Relaxed point defects in AsIO5 (Cc)

Each is one defect in a periodic cell, named by the atoms that it adds and removes. Nearby atoms may have rearranged, and its site needn't be the most stable one. Unless it was free, the lattice is the bulk crystal's, which may come from another functional.

Zr in place of one As atom (As9I10O50Zr, charge +1), loosely relaxed in r2SCAN:
70
Lattice="-3.4945 7.2959 7.3429 7.4633 3.648 -7.3335 -4.443 7.2959 -7.3616" pbc="T T T"
O 1.541 11.041 -12.588
O 2.947 9.006 -11.358
As 1.518 10.067 -11.186
O 0.163 9.164 -11.003
O 1.482 13.564 -10.521
O 1.875 10.909 -9.718
I -1.6 8.999 -9.228
I 2.272 12.818 -9.159
O 2.766 7.553 -8.74
O -1.272 10.953 -8.598
O 0.574 12.935 -8.034
O -2.903 8.774 -7.922
As 3.45 8.446 -7.471
As -0.587 11.888 -7.356
O 3.751 4.858 -7.023
Zr -4.399 7.882 -6.945
O 6.238 5.807 -6.763
O -0.338 8.507 -6.786
O 2.306 9.469 -6.795
O -1.727 12.992 -6.739
O 0.004 16.559 -6.643
O 4.106 7.536 -6.151
O -1.333 5.82 -6.136
O 0.097 11.104 -6.011
I 4.653 5.672 -5.756
I -3.46 12.645 -5.631
I 0.622 9.146 -5.473
O -3.108 7.511 -5.222
I -2.975 5.702 -5.135
O -2.898 10.693 -5.062
O 1.074 7.206 -4.999
O 1.336 14.741 -5.026
O 2.847 5.199 -4.439
O -0.906 9.049 -4.058
As 1.699 6.19 -3.759
As 1.652 13.576 -3.721
As -2.276 9.955 -3.648
O -2.074 6.125 -3.371
O 0.268 12.7 -3.391
O 0.355 5.156 -3.295
O 1.917 9.596 -3.185
O 1.793 2.362 -3.105
O -2.322 13.606 -3.138
O 4.524 8.796 -3.041
O -3.397 8.923 -2.923
O -5.403 14.325 -2.572
O -1.837 3.531 -2.365
O -1.855 11.009 -2.357
O 2.191 6.933 -2.337
I -1.072 5.381 -1.944
I -1.318 12.902 -1.898
I 2.854 8.975 -1.84
O -0.624 7.293 -1.546
O 3.283 10.712 -1.224
O -4.872 11.248 -0.99
O -2.757 5.767 -0.775
O 1.166 9.175 -0.563
O -2.816 13.071 -0.478
As -0.095 8.16 -0.13
As -3.932 11.975 0.19
O 0.22 4.629 0.324
O -1.357 9.178 0.363
O -3.929 8.452 0.505
O 0.322 7.23 1.23
O -3.159 11.017 1.353
I -2.87 9.015 1.771
O -2.535 7.057 2.317
O -0.731 5.069 2.829
O -4.591 8.931 3.065
As -1.792 6.171 3.586

Zr in place of one As atom (As9I10O50Zr, charge -1), loosely relaxed in r2SCAN:
70
Lattice="-3.4945 7.2959 7.3429 7.4633 3.648 -7.3335 -4.443 7.2959 -7.3616" pbc="T T T"
O 1.383 11.024 -12.593
O 2.767 8.998 -11.435
As 1.406 10.022 -11.186
O -0.003 9.196 -10.953
O 1.505 13.502 -10.577
O 1.774 10.89 -9.741
I -1.686 9.134 -9.152
I 2.314 12.79 -9.202
O 2.926 7.415 -8.713
O -1.324 11.089 -8.529
O 0.595 13.031 -8.06
O -3.044 8.925 -7.884
As 3.447 8.313 -7.373
As -0.54 12.002 -7.32
Zr -4.517 7.921 -6.975
O 3.779 4.753 -6.94
O -0.414 8.518 -6.818
O 2.226 9.348 -6.848
O -1.652 13.121 -6.674
O -0.294 16.626 -6.725
O 6.166 5.854 -6.636
O 3.881 7.4 -5.972
O 0.145 11.14 -6.032
I 4.586 5.575 -5.613
I 0.58 9.1 -5.503
I -3.362 12.765 -5.541
O -3.236 7.528 -5.372
I -3.107 5.681 -5.318
O 0.987 7.182 -5.05
O 1.082 14.251 -5.146
O -2.811 10.767 -4.974
O 2.68 5.108 -4.498
O -0.95 8.909 -4.125
As 1.616 6.17 -3.776
As 1.68 13.475 -3.799
As -2.228 9.908 -3.632
O 0.253 5.206 -3.335
O 1.838 9.573 -3.226
O -1.999 13.414 -3.205
O 4.497 8.914 -3.099
O 0.568 12.392 -3.097
O 1.714 2.487 -3.038
O -2.213 6.188 -3.024
O -3.396 8.887 -2.962
O -1.755 3.503 -2.474
O 2.229 6.936 -2.422
O -5.482 14.435 -2.439
O -1.647 10.818 -2.299
I -1.147 5.357 -1.897
I 2.815 9.052 -1.867
I -1.091 12.726 -1.875
O -0.555 7.297 -1.344
O 3.225 10.813 -1.337
O -4.586 11.11 -1.35
O -2.703 12.983 -0.595
O 1.219 9.257 -0.536
O -2.665 5.586 -0.44
As -0.03 8.231 -0.031
As -3.964 11.993 -0.032
O 0.296 4.724 0.447
O -3.85 8.468 0.516
O -1.24 9.275 0.51
O -5.13 13.096 0.5
O 0.53 7.357 1.337
O -3.42 11.096 1.309
I -2.9 9.128 1.828
O -2.369 7.211 2.335
O -0.639 5.214 2.957
O -4.44 8.836 3.148
As -1.76 6.291 3.644

Zr in place of one As atom (As9I10O50Zr, atomic moments summing to 0.9 μB), loosely relaxed in r2SCAN:
70
Lattice="-3.4945 7.2959 7.3429 7.4633 3.648 -7.3335 -4.443 7.2959 -7.3616" pbc="T T T"
O 1.415 11.01 -12.6
O 2.787 8.966 -11.417
As 1.421 10.03 -11.188
O 0.024 9.185 -10.971
O 1.518 13.525 -10.566
O 1.805 10.889 -9.743
I -1.662 9.08 -9.168
I 2.298 12.795 -9.187
O 2.883 7.474 -8.725
O -1.325 11.043 -8.553
O 0.575 13.002 -8.073
O -2.989 8.861 -7.881
As 3.457 8.363 -7.401
As -0.563 11.966 -7.343
O 3.747 4.794 -6.968
Zr -4.485 7.902 -6.966
O -0.376 8.534 -6.819
O 2.266 9.405 -6.836
O 6.18 5.831 -6.685
O -1.673 13.079 -6.688
O -0.189 16.569 -6.696
O -1.506 5.801 -6.536
O 3.961 7.454 -6.022
O 0.148 11.14 -6.041
I 4.6 5.604 -5.665
I -3.399 12.718 -5.566
I 0.608 9.133 -5.504
O -3.21 7.496 -5.295
I -3.084 5.659 -5.237
O 1.034 7.205 -5.055
O 1.174 14.449 -5.125
O -2.831 10.753 -4.994
O 2.739 5.15 -4.469
O -0.924 8.965 -4.106
As 1.629 6.188 -3.785
As 1.68 13.524 -3.766
As -2.23 9.931 -3.628
O 0.26 5.211 -3.359
O 1.884 9.589 -3.226
O 0.437 12.513 -3.235
O -2.141 13.495 -3.167
O -2.201 6.168 -3.116
O 4.518 8.843 -3.058
O 1.721 2.427 -3.046
O -3.378 8.911 -2.924
O -5.452 14.385 -2.478
O -1.783 3.522 -2.438
O 2.184 6.94 -2.395
O -1.706 10.896 -2.308
I -1.117 5.387 -1.912
I 2.826 9.01 -1.866
I -1.178 12.801 -1.883
O -0.61 7.305 -1.421
O 3.246 10.76 -1.299
O -4.699 11.157 -1.209
O 1.183 9.226 -0.565
O -2.675 5.652 -0.542
O -2.738 13.002 -0.535
As -0.062 8.205 -0.068
As -3.938 11.963 0.071
O 0.27 4.685 0.411
O -3.871 8.442 0.509
O -1.29 9.243 0.456
O 0.441 7.311 1.295
O -3.306 11.04 1.347
I -2.881 9.062 1.807
O -2.445 7.125 2.34
O -0.664 5.148 2.924
O -4.514 8.864 3.103
As -1.771 6.229 3.635
